Relaxed structures from a DFT study of WCl6 adsorbed on bare Si(100), with buckled dimers (p(2×2))

They can include metastable forms and reference structures, such as a clean host or a free molecule. Learned potentials proposed many of the starting structures, and made any amorphous part.

A slab (Cl6H16Si56W), relaxed in r2SCAN+rVV10 with the first 32 atoms held:
79
Lattice="10.8715 0 0 0 10.8715 0 0 0 30" pbc="T T F"
H 0.814 0.797 5.007
H 6.227 0.815 5
H 1.92 1.904 5.007
H 7.338 1.927 5
H 3.515 3.532 5.007
H 8.969 3.509 5
H 4.622 4.638 5.007
H 10.08 4.62 5
H 6.25 6.233 5.007
H 0.791 6.251 5
H 7.356 7.339 5.007
H 1.903 7.362 5
H 3.533 8.945 5
H 8.951 8.968 5.007
H 4.644 10.056 5
H 10.057 10.074 5.007
Si 0 0 5.929
Si 5.436 0 5.929
Si 2.718 2.718 5.929
Si 8.154 2.718 5.929
Si 0 5.436 5.929
Si 5.436 5.436 5.929
Si 2.718 8.154 5.929
Si 8.154 8.154 5.929
Si 4.077 1.359 7.287
Si 9.513 1.359 7.287
Si 1.359 4.077 7.287
Si 6.795 4.077 7.287
Si 4.077 6.795 7.287
Si 9.513 6.795 7.287
Si 1.359 9.513 7.287
Si 6.795 9.513 7.287
Si 8.132 0.02 8.64
Si 5.464 2.683 8.648
Si 10.833 2.75 8.638
Si 2.709 5.445 8.643
Si 0.043 8.107 8.638
Si 5.406 8.191 8.648
Si 2.748 10.847 8.637
Si 8.158 5.439 8.655
Si 1.359 1.363 9.883
Si 4.082 4.062 9.925
Si 9.517 9.488 9.882
Si 6.777 6.828 9.95
Si 6.793 1.343 10.096
Si 9.495 4.094 10.079
Si 1.381 6.774 10.091
Si 4.081 9.526 10.101
Si 2.707 2.701 11.226
Si 0.021 10.839 11.164
Si 5.42 5.439 11.268
Si 8.143 8.212 11.265
Si 5.431 0.006 11.53
Si 8.133 2.742 11.477
Si 0.009 5.42 11.484
Si 2.747 8.128 11.493
Si 9.621 1.287 12.603
Si 4.028 1.511 12.738
Si 1.406 3.964 12.749
Si 9.459 6.87 12.718
Si 1.286 9.562 12.682
Si 6.625 4.062 12.785
Si 4.224 6.801 12.817
Si 6.82 9.416 12.82
Si 7.396 6.13 13.517
Si 3.434 4.74 13.552
Si 8.701 10.418 13.85
Si 2.265 0.451 13.891
Si 10.364 8.675 13.922
Si 0.476 2.122 13.979
Si 4.982 3.117 14.223
Si 5.883 7.742 14.238
Cl 2.952 10.648 15.725
Cl 8.571 0.378 15.849
Cl 8.461 3.626 15.767
Cl 10.841 8.191 15.876
W 10.333 2.451 16.134
Cl 0.8 4.249 16.554
Cl 0.421 1.078 17.588

A slab (Cl6H16Si56W, net moment 3 μB), relaxed in r2SCAN+rVV10 with the first 32 atoms held:
79
Lattice="10.8715 0 0 0 10.8715 0 0 0 30" pbc="T T F"
H 0.814 0.797 5.007
H 6.227 0.815 5
H 1.92 1.904 5.007
H 7.338 1.927 5
H 3.515 3.532 5.007
H 8.969 3.509 5
H 4.622 4.638 5.007
H 10.08 4.62 5
H 6.25 6.233 5.007
H 0.791 6.251 5
H 7.356 7.339 5.007
H 1.903 7.362 5
H 3.533 8.945 5
H 8.951 8.968 5.007
H 4.644 10.056 5
H 10.057 10.074 5.007
Si 0 0 5.929
Si 5.436 0 5.929
Si 2.718 2.718 5.929
Si 8.154 2.718 5.929
Si 0 5.436 5.929
Si 5.436 5.436 5.929
Si 2.718 8.154 5.929
Si 8.154 8.154 5.929
Si 4.077 1.359 7.287
Si 9.513 1.359 7.287
Si 1.359 4.077 7.287
Si 6.795 4.077 7.287
Si 4.077 6.795 7.287
Si 9.513 6.795 7.287
Si 1.359 9.513 7.287
Si 6.795 9.513 7.287
Si 8.124 0.031 8.637
Si 5.452 2.693 8.648
Si 10.841 2.742 8.635
Si 2.713 5.438 8.647
Si 8.157 5.436 8.65
Si 0.032 8.129 8.633
Si 2.751 10.841 8.639
Si 5.418 8.179 8.65
Si 1.36 1.354 9.892
Si 9.511 9.513 9.888
Si 4.085 4.064 9.958
Si 6.788 6.814 9.963
Si 6.775 1.345 10.089
Si 9.489 4.076 10.06
Si 1.385 6.797 10.059
Si 4.096 9.526 10.095
Si 2.715 2.671 11.243
Si 8.156 8.206 11.246
Si 0.006 10.862 11.18
Si 5.436 5.436 11.294
Si 10.866 5.444 11.413
Si 5.441 0 11.537
Si 8.102 2.752 11.462
Si 2.764 8.122 11.468
Si 9.54 1.285 12.625
Si 1.301 9.55 12.65
Si 1.43 4.058 12.667
Si 9.453 6.847 12.673
Si 4.056 1.493 12.791
Si 6.645 4.071 12.805
Si 4.226 6.802 12.805
Si 6.834 9.393 12.802
Si 3.462 4.751 13.523
Si 7.422 6.125 13.508
Si 0.493 2.21 13.727
Si 2.162 0.523 13.78
Si 8.732 10.333 13.828
Si 10.4 8.621 13.856
Si 5.896 7.734 14.238
Si 4.985 3.134 14.251
Cl 0.059 2.704 15.823
Cl 0.013 8.102 15.814
Cl 8.64 0.031 15.917
Cl 2.206 0.107 15.939
W 0.055 0.621 17.191
Cl 1.506 1.619 18.661
Cl 9.805 10.457 18.843

A slab (Cl6H16Si56W, net moment 2 μB), relaxed in r2SCAN+rVV10 with the first 32 atoms held:
79
Lattice="10.8715 0 0 0 10.8715 0 0 0 30" pbc="T T F"
H 0.814 0.797 5.007
H 6.227 0.815 5
H 1.92 1.904 5.007
H 7.338 1.927 5
H 3.515 3.532 5.007
H 8.969 3.509 5
H 4.622 4.638 5.007
H 10.08 4.62 5
H 6.25 6.233 5.007
H 0.791 6.251 5
H 7.356 7.339 5.007
H 1.903 7.362 5
H 3.533 8.945 5
H 8.951 8.968 5.007
H 4.644 10.056 5
H 10.057 10.074 5.007
Si 0 0 5.929
Si 5.436 0 5.929
Si 2.718 2.718 5.929
Si 8.154 2.718 5.929
Si 0 5.436 5.929
Si 5.436 5.436 5.929
Si 2.718 8.154 5.929
Si 8.154 8.154 5.929
Si 4.077 1.359 7.287
Si 9.513 1.359 7.287
Si 1.359 4.077 7.287
Si 6.795 4.077 7.287
Si 4.077 6.795 7.287
Si 9.513 6.795 7.287
Si 1.359 9.513 7.287
Si 6.795 9.513 7.287
Si 8.143 0.006 8.645
Si 5.474 2.686 8.636
Si 10.837 2.759 8.649
Si 8.188 5.41 8.642
Si 2.698 5.451 8.645
Si 0.03 8.113 8.642
Si 5.398 8.193 8.639
Si 2.72 -0.001 8.652
Si 1.341 1.391 9.936
Si 4.08 4.055 9.902
Si 6.789 6.797 9.879
Si 9.522 9.486 9.923
Si 6.822 1.358 10.074
Si 9.523 4.096 10.116
Si 1.349 6.771 10.093
Si 4.055 9.527 10.083
Si 5.466 5.412 11.182
Si 8.168 8.097 11.233
Si 2.712 2.741 11.269
Si 10.867 10.864 11.251
Si 5.412 0.042 11.455
Si 8.166 2.717 11.497
Si 2.681 8.165 11.472
Si 0.026 5.428 11.56
Si 4.114 6.68 12.628
Si 6.637 4.067 12.708
Si 6.86 9.487 12.665
Si 9.677 1.386 12.785
Si 4.101 1.527 12.765
Si 1.447 3.967 12.83
Si 9.493 6.919 12.802
Si 1.213 9.515 12.779
Si 2.051 0.704 13.498
Si 8.927 10.181 13.513
Si 5.95 7.615 13.706
Si 7.603 5.903 13.811
Si 3.42 4.805 13.88
Si 0.488 2.276 14.203
Si 5.089 3.108 14.234
Si 10.443 8.575 14.233
Cl 5.458 8.178 15.79
Cl 7.63 5.53 15.936
Cl 3.1 5.674 15.861
W 5.332 6.203 17.317
Cl 5.271 4.015 17.777
Cl 3.7 7.114 18.595
Cl 6.944 6.984 18.703

A slab (Cl6H16Si56W, net moment 2 μB), relaxed in r2SCAN+rVV10 with the first 32 atoms held:
79
Lattice="10.8715 0 0 0 10.8715 0 0 0 30" pbc="T T F"
H 0.814 0.797 5.007
H 6.227 0.815 5
H 1.92 1.904 5.007
H 7.338 1.927 5
H 3.515 3.532 5.007
H 8.969 3.509 5
H 4.622 4.638 5.007
H 10.08 4.62 5
H 6.25 6.233 5.007
H 0.791 6.251 5
H 7.356 7.339 5.007
H 1.903 7.362 5
H 3.533 8.945 5
H 8.951 8.968 5.007
H 4.644 10.056 5
H 10.057 10.074 5.007
Si 0 0 5.929
Si 5.436 0 5.929
Si 2.718 2.718 5.929
Si 8.154 2.718 5.929
Si 0 5.436 5.929
Si 5.436 5.436 5.929
Si 2.718 8.154 5.929
Si 8.154 8.154 5.929
Si 4.077 1.359 7.287
Si 9.513 1.359 7.287
Si 1.359 4.077 7.287
Si 6.795 4.077 7.287
Si 4.077 6.795 7.287
Si 9.513 6.795 7.287
Si 1.359 9.513 7.287
Si 6.795 9.513 7.287
Si 8.137 0.021 8.643
Si 5.475 2.679 8.644
Si 10.833 2.748 8.642
Si 2.708 5.448 8.643
Si 8.16 5.427 8.647
Si 0.039 8.123 8.644
Si 5.401 8.193 8.645
Si 2.736 10.848 8.641
Si 1.34 1.353 9.9
Si 4.09 4.059 9.909
Si 6.775 6.814 9.924
Si 9.529 9.513 9.905
Si 6.806 1.344 10.102
Si 9.49 4.084 10.082
Si 1.382 6.789 10.087
Si 4.071 9.528 10.098
Si 10.868 0.002 11.242
Si 2.731 2.679 11.203
Si 8.143 8.189 11.224
Si 5.422 5.435 11.255
Si 5.434 0.002 11.513
Si 8.146 2.733 11.507
Si 0.003 5.43 11.461
Si 2.734 8.146 11.505
Si 9.597 1.305 12.738
Si 4.043 1.497 12.741
Si 1.416 3.964 12.679
Si 9.461 6.879 12.703
Si 1.289 9.584 12.731
Si 6.631 4.068 12.778
Si 4.226 6.803 12.801
Si 6.825 9.388 12.752
Si 3.45 4.731 13.53
Si 7.397 6.14 13.5
Si 2.263 0.502 13.92
Si 10.338 8.685 13.934
Si 8.616 10.385 13.909
Si 0.526 2.206 14.009
Si 4.995 3.119 14.214
Si 5.883 7.753 14.214
Cl 2.882 10.78 15.811
Cl 8.1 0.039 15.85
Cl 8.84 3.999 15.852
Cl 10.811 8.131 15.876
W 0.005 3.14 16.219
Cl 1.691 4.606 16.413
Cl 0.116 1.417 17.611
